Relaxed structures from a DFT study of AlMe3 adsorbed on bare InAs(110)

They can include metastable forms and reference structures, such as a clean host or a free molecule. Learned potentials proposed many of the starting structures, and made any amorphous part.

A slab (AlAs30C3H9In30), relaxed in r2SCAN+rVV10 with the first 24 atoms held:
73
Lattice="12.9027 0 0 0 12.1648 0 0 0 30" pbc="T T F"
As 2.15 1.718 5.001
As 6.451 1.719 5
As 10.752 1.718 5.001
As 2.151 7.801 5
As 6.451 7.801 5
As 10.752 7.801 5
In 0 0.429 5.724
In 4.301 0.43 5.723
In 8.601 0.43 5.723
In 0 6.512 5.723
In 4.301 6.512 5.723
In 8.602 6.512 5.723
In 2.15 3.001 7.326
In 6.451 3 7.326
In 10.753 3.001 7.326
In 2.151 9.083 7.326
In 6.451 9.083 7.326
In 10.752 9.083 7.326
As 0 4.536 7.421
As 4.301 4.535 7.42
As 8.602 4.535 7.42
As 0 10.617 7.421
As 4.301 10.618 7.421
As 8.602 10.618 7.421
In 0 0.008 9.559
In 4.306 0.012 9.553
As 10.748 1.548 9.565
As 2.151 1.556 9.561
As 6.46 1.551 9.567
In 4.314 6.075 9.563
In 8.602 6.064 9.573
In 12.888 6.083 9.559
As 2.152 7.613 9.553
As 6.459 7.628 9.565
As 10.743 7.633 9.568
In 8.602 12.155 9.572
As 4.304 4.508 11.693
As 8.597 4.51 11.713
As 12.896 4.515 11.684
In 2.164 9.137 11.724
As 0.003 10.649 11.703
As 8.603 10.618 11.726
As 4.314 10.661 11.687
In 2.145 2.974 11.819
In 6.447 2.958 11.835
In 10.751 2.969 11.822
In 6.436 9.101 11.785
In 10.768 9.102 11.793
In 8.606 0.42 13.443
In 4.4 6.453 13.399
In 8.605 6.499 13.386
In 12.798 6.455 13.392
In 0.014 0.367 13.541
In 4.3 0.333 13.581
As 2.148 7.664 13.962
As 2.153 1.749 14.127
As 6.475 7.816 14.129
As 10.73 7.819 14.138
As 6.458 1.7 14.169
As 10.754 1.708 14.154
H 3.13 10.795 14.486
H 0.238 10.304 14.648
H 4.6 10.073 15.257
C 3.627 10.533 15.428
C 0.472 10.369 15.721
Al 2.138 9.296 16.002
H 0.698 11.409 15.997
H 3.679 11.387 16.108
H 12.473 10.064 16.255
H 3.302 7.595 17.549
C 2.368 8.164 17.583
H 1.552 7.445 17.699
H 2.395 8.766 18.497

A slab (AlAs30C3H9In30), relaxed in r2SCAN+rVV10 with the first 24 atoms held:
73
Lattice="12.9027 0 0 0 12.1648 0 0 0 30" pbc="T T F"
As 2.15 1.718 5.001
As 6.451 1.719 5
As 10.752 1.718 5.001
As 2.151 7.801 5
As 6.451 7.801 5
As 10.752 7.801 5
In 0 0.429 5.724
In 4.301 0.43 5.723
In 8.601 0.43 5.723
In 0 6.512 5.723
In 4.301 6.512 5.723
In 8.602 6.512 5.723
In 2.15 3.001 7.326
In 6.451 3 7.326
In 10.753 3.001 7.326
In 2.151 9.083 7.326
In 6.451 9.083 7.326
In 10.752 9.083 7.326
As 0 4.536 7.421
As 4.301 4.535 7.42
As 8.602 4.535 7.42
As 0 10.617 7.421
As 4.301 10.618 7.421
As 8.602 10.618 7.421
In 0 0.008 9.559
In 4.306 0.012 9.553
As 10.747 1.547 9.565
As 2.151 1.556 9.561
As 6.46 1.551 9.567
In 4.314 6.075 9.563
In 8.602 6.064 9.573
In 12.888 6.083 9.559
As 2.152 7.613 9.553
As 6.459 7.628 9.565
As 10.743 7.633 9.568
In 8.602 12.155 9.572
As 4.303 4.508 11.693
As 8.596 4.509 11.713
As 12.895 4.514 11.683
In 2.163 9.137 11.723
As 0.003 10.649 11.703
As 8.603 10.617 11.726
As 4.313 10.661 11.687
In 2.145 2.973 11.819
In 6.447 2.957 11.835
In 10.751 2.968 11.823
In 6.436 9.101 11.785
In 10.767 9.101 11.793
In 8.605 0.42 13.444
In 4.399 6.453 13.399
In 8.604 6.498 13.386
In 12.796 6.454 13.392
In 0.013 0.366 13.542
In 4.299 0.333 13.581
As 2.146 7.662 13.96
As 2.152 1.749 14.127
As 6.474 7.815 14.129
As 10.728 7.818 14.138
As 6.457 1.7 14.169
As 10.753 1.707 14.155
H 3.124 10.796 14.486
H 0.237 10.303 14.647
H 4.596 10.07 15.251
C 3.623 10.531 15.426
C 0.47 10.366 15.721
Al 2.136 9.292 16
H 0.694 11.405 16
H 3.679 11.383 16.109
H 12.47 10.059 16.253
H 3.295 7.588 17.548
C 2.361 8.158 17.579
H 1.545 7.438 17.689
H 2.383 8.757 18.496

A slab (AlAs30C3H9In30), relaxed in r2SCAN+rVV10 with the first 24 atoms held:
73
Lattice="12.9027 0 0 0 12.1648 0 0 0 30" pbc="T T F"
As 2.15 1.718 5.001
As 6.451 1.719 5
As 10.752 1.718 5.001
As 2.151 7.801 5
As 6.451 7.801 5
As 10.752 7.801 5
In 0 0.429 5.724
In 4.301 0.43 5.723
In 8.601 0.43 5.723
In 0 6.512 5.723
In 4.301 6.512 5.723
In 8.602 6.512 5.723
In 2.15 3.001 7.326
In 6.451 3 7.326
In 10.753 3.001 7.326
In 2.151 9.083 7.326
In 6.451 9.083 7.326
In 10.752 9.083 7.326
As 0 4.536 7.421
As 4.301 4.535 7.42
As 8.602 4.535 7.42
As 0 10.617 7.421
As 4.301 10.618 7.421
As 8.602 10.618 7.421
In 4.303 0.016 9.551
In 12.9 0.015 9.55
As 2.15 1.56 9.563
As 6.459 1.552 9.567
As 10.745 1.553 9.567
In 4.312 6.076 9.563
In 8.602 6.064 9.573
In 12.892 6.077 9.564
As 2.151 7.613 9.554
As 6.458 7.627 9.565
As 10.745 7.628 9.565
In 8.602 12.156 9.572
As 4.303 4.512 11.695
As 8.602 4.513 11.716
As 12.901 4.512 11.696
In 2.15 9.136 11.728
As 8.602 10.618 11.724
As 4.306 10.651 11.682
As 12.897 10.651 11.682
In 2.15 2.968 11.83
In 6.45 2.966 11.831
In 10.754 2.966 11.831
In 6.438 9.099 11.786
In 10.765 9.099 11.786
In 8.602 0.42 13.442
In 4.399 6.461 13.398
In 8.601 6.505 13.388
In 12.805 6.462 13.398
In 0.002 0.339 13.551
In 4.298 0.339 13.551
As 2.151 7.675 13.972
As 2.15 1.718 14.131
As 6.473 7.823 14.134
As 10.73 7.822 14.134
As 6.451 1.701 14.159
As 10.752 1.701 14.159
H 0.388 10.368 14.53
H 3.938 10.354 14.534
C 0.526 10.456 15.617
C 3.781 10.454 15.617
H 0.758 11.488 15.913
H 3.542 11.489 15.896
Al 2.153 9.342 16.004
H 4.713 10.163 16.105
H 12.491 10.153 16.087
H 1.273 7.536 17.625
H 3.035 7.54 17.628
C 2.153 8.184 17.585
H 2.15 8.78 18.504

A slab (AlAs30C3H9In30), relaxed in r2SCAN+rVV10 with the first 24 atoms held:
73
Lattice="12.9027 0 0 0 12.1648 0 0 0 30" pbc="T T F"
As 2.15 1.718 5.001
As 6.451 1.719 5
As 10.752 1.718 5.001
As 2.151 7.801 5
As 6.451 7.801 5
As 10.752 7.801 5
In 0 0.429 5.724
In 4.301 0.43 5.723
In 8.601 0.43 5.723
In 0 6.512 5.723
In 4.301 6.512 5.723
In 8.602 6.512 5.723
In 2.15 3.001 7.326
In 6.451 3 7.326
In 10.753 3.001 7.326
In 2.151 9.083 7.326
In 6.451 9.083 7.326
In 10.752 9.083 7.326
As 0 4.536 7.421
As 4.301 4.535 7.42
As 8.602 4.535 7.42
As 0 10.617 7.421
As 4.301 10.618 7.421
As 8.602 10.618 7.421
In 4.296 0.012 9.553
In 8.603 0.009 9.559
As 10.759 1.548 9.565
As 2.143 1.551 9.567
As 6.451 1.556 9.561
In 0 6.065 9.574
In 4.288 6.075 9.563
In 8.617 6.082 9.558
As 2.144 7.628 9.565
As 6.451 7.612 9.553
As 10.762 7.633 9.568
In 0.001 12.154 9.572
As 0.007 4.509 11.714
As 4.3 4.508 11.694
As 8.611 4.513 11.683
In 6.441 9.137 11.723
As 0 10.617 11.726
As 8.601 10.649 11.701
As 4.29 10.66 11.687
In 2.156 2.957 11.836
In 6.458 2.973 11.82
In 10.755 2.967 11.823
In 2.167 9.1 11.785
In 10.738 9.101 11.793
In 12.901 0.419 13.443
In -0.001 6.498 13.386
In 4.205 6.454 13.399
In 8.71 6.453 13.391
In 8.59 0.364 13.543
In 4.304 0.332 13.58
As 6.459 7.663 13.961
As 6.451 1.747 14.127
As 2.129 7.815 14.13
As 10.777 7.818 14.137
As 2.146 1.699 14.169
As 10.753 1.707 14.155
H 5.47 10.789 14.488
H 8.375 10.3 14.637
H 4.009 10.066 15.272
C 4.984 10.527 15.436
C 8.141 10.374 15.709
Al 6.48 9.295 16.001
H 7.909 11.414 15.978
H 4.932 11.383 16.113
H 9.045 10.078 16.246
H 5.348 7.58 17.558
C 6.276 8.158 17.582
H 7.101 7.447 17.685
H 6.256 8.758 18.498

A slab (AlAs30C3H9In30), relaxed in r2SCAN+rVV10 with the first 24 atoms held:
73
Lattice="12.9027 0 0 0 12.1648 0 0 0 30" pbc="T T F"
As 2.15 1.718 5.001
As 6.451 1.719 5
As 10.752 1.718 5.001
As 2.151 7.801 5
As 6.451 7.801 5
As 10.752 7.801 5
In 0 0.429 5.724
In 4.301 0.43 5.723
In 8.601 0.43 5.723
In 0 6.512 5.723
In 4.301 6.512 5.723
In 8.602 6.512 5.723
In 2.15 3.001 7.326
In 6.451 3 7.326
In 10.753 3.001 7.326
In 2.151 9.083 7.326
In 6.451 9.083 7.326
In 10.752 9.083 7.326
As 0 4.536 7.421
As 4.301 4.535 7.42
As 8.602 4.535 7.42
As 0 10.617 7.421
As 4.301 10.618 7.421
As 8.602 10.618 7.421
As 6.452 1.525 9.546
As 2.145 1.547 9.561
As 10.756 1.548 9.566
In 0.003 6.078 9.566
In 4.295 6.092 9.554
In 8.612 6.08 9.564
As 2.147 7.639 9.565
As 6.457 7.628 9.564
As 10.759 7.634 9.566
In 0 12.154 9.57
In 4.287 12.158 9.566
In 8.615 12.152 9.569
In 6.42 3.056 11.704
As 0.006 4.531 11.704
As 4.264 4.547 11.697
As 8.608 4.529 11.706
As 0.01 10.62 11.722
As 4.313 10.633 11.7
As 8.605 10.61 11.708
In 2.144 2.972 11.811
In 10.764 2.995 11.806
In 2.168 9.093 11.801
In 6.445 9.082 11.8
In 10.759 9.085 11.805
In 0.036 0.431 13.427
In 8.651 0.41 13.42
In 4.292 6.511 13.405
In 8.6 6.508 13.401
In 12.897 6.509 13.397
In 4.313 0.303 13.565
As 6.499 1.778 14.027
As 2.183 1.724 14.137
As 10.785 1.722 14.135
As 2.143 7.8 14.125
As 6.446 7.787 14.126
As 10.748 7.797 14.129
H 4.184 10.265 14.909
H 7.838 10.529 15.023
C 4.407 11.027 15.662
C 7.719 11.136 15.93
Al 6.062 0.045 16.001
H 3.468 11.407 16.067
H 8.624 11.738 16.082
H 4.853 10.412 16.465
H 7.725 10.402 16.747
H 4.783 1.834 17.326
C 5.661 1.21 17.515
H 6.492 1.881 17.743
H 5.454 0.627 18.418
